Relaxed structures from a DFT study of gaseous ZrF4(py); name: tetrafluoro(pyridine)zirconium

They can include metastable forms and fragments. An ion may have rearranged or come apart. Learned potentials proposed many of the starting structures.

The neutral form of ZrF4(py) (5 C, 4 F, 5 H, 1 N and 1 Zr atoms, singlet), relaxed in ωB97X-D3(BJ):
16
pbc="F F F"
Zr 1.877 -0.512 -1.864
F 0.928 0.893 -2.779
F 0.982 -2.206 -1.839
F 3.039 -0.144 -0.368
F 3.224 -0.854 -3.185
C 0.485 -0.14 1.129
C -0.481 0.045 2.113
C -1.767 0.42 1.727
C -2.038 0.599 0.37
C -1.012 0.395 -0.547
N 0.221 0.028 -0.174
H 1.51 -0.423 1.377
H -0.222 -0.103 3.163
H -2.55 0.573 2.475
H -3.028 0.897 0.021
H -1.168 0.535 -1.619

The cation of ZrF4(py) (5 C, 4 F, 5 H, 1 N and 1 Zr atoms, charge +1, doublet), relaxed in ωB97X-D3(BJ):
16
pbc="F F F"
Zr 2.604 0.176 -2.477
F 3.102 1.685 -3.488
F 0.75 -0.252 -2.723
F 2.575 0.577 -0.598
F 3.689 -1.328 -2.81
C 0.27 0.339 1.37
C -0.757 0.213 2.314
C -2.025 -0.187 1.881
C -2.276 -0.458 0.533
C -1.229 -0.325 -0.389
N -0.097 0.055 0.146
H 1.305 0.64 1.566
H -0.537 0.429 3.363
H -2.834 -0.288 2.61
H -3.259 -0.771 0.172
H -1.282 -0.506 -1.469

The anion of ZrF4(py) (5 C, 4 F, 5 H, 1 N and 1 Zr atoms, charge -1, doublet), relaxed in ωB97X-D3(BJ):
16
pbc="F F F"
Zr 1.32 -1.493 1.546
F 1.15 -1.359 3.484
F 2.552 -2.824 0.831
F -0.212 -2.746 1.435
F 2.715 -0.086 1.509
C 0.667 1.032 -0.237
C -0.032 1.855 -1.08
C -1.326 1.498 -1.558
C -1.827 0.246 -1.1
C -1.095 -0.546 -0.255
N 0.179 -0.201 0.216
H 1.657 1.299 0.132
H 0.433 2.801 -1.378
H -1.896 2.142 -2.231
H -2.813 -0.112 -1.414
H -1.472 -1.506 0.1

The neutral form of ZrF3(py) (5 C, 3 F, 5 H, 1 N and 1 Zr atoms, doublet), relaxed in ωB97X-D3(BJ):
15
pbc="F F F"
Zr -0.83 -1.89 1.569
F -0.136 -3.54 0.901
F -0.322 -1.433 3.353
F -2.74 -1.928 1.432
C 0.12 -0.631 -1.022
C 0.506 0.368 -1.874
C 0.698 1.69 -1.405
C 0.485 1.923 -0.025
C 0.099 0.908 0.808
N -0.114 -0.402 0.345
H -0.02 -1.661 -1.362
H 0.67 0.119 -2.926
H 1.007 2.492 -2.076
H 0.633 2.919 0.402
H -0.057 1.065 1.88

The cation of ZrF3(py) (5 C, 3 F, 5 H, 1 N and 1 Zr atoms, charge +1, singlet), relaxed in ωB97X-D3(BJ):
15
pbc="F F F"
Zr -0.859 -1.959 1.627
F -0.089 -3.511 0.912
F -0.242 -1.444 3.322
F -2.725 -1.943 1.491
C 0.102 -0.613 -1.011
C 0.521 0.378 -1.884
C 0.71 1.672 -1.39
C 0.477 1.933 -0.037
C 0.06 0.895 0.78
N -0.128 -0.354 0.297
H -0.053 -1.643 -1.348
H 0.697 0.136 -2.934
H 1.039 2.473 -2.057
H 0.619 2.931 0.384
H -0.129 1.048 1.848

The anion of ZrF3(py) (5 C, 3 F, 5 H, 1 N and 1 Zr atoms, charge -1, singlet), relaxed in ωB97X-D3(BJ):
15
pbc="F F F"
Zr -1.08 -1.531 1.048
F -0.686 -3.332 1.719
F -1.637 -0.359 2.549
F -2.799 -1.55 0.072
C 0.256 -0.963 -0.635
C -0.179 0.148 -1.51
C 0.14 1.434 -1.22
C 0.979 1.736 -0.061
C 1.197 0.752 0.851
N 0.676 -0.512 0.712
H 0.954 -1.678 -1.118
H -0.76 -0.083 -2.413
H -0.208 2.252 -1.861
H 1.388 2.739 0.092
H 1.759 0.949 1.775
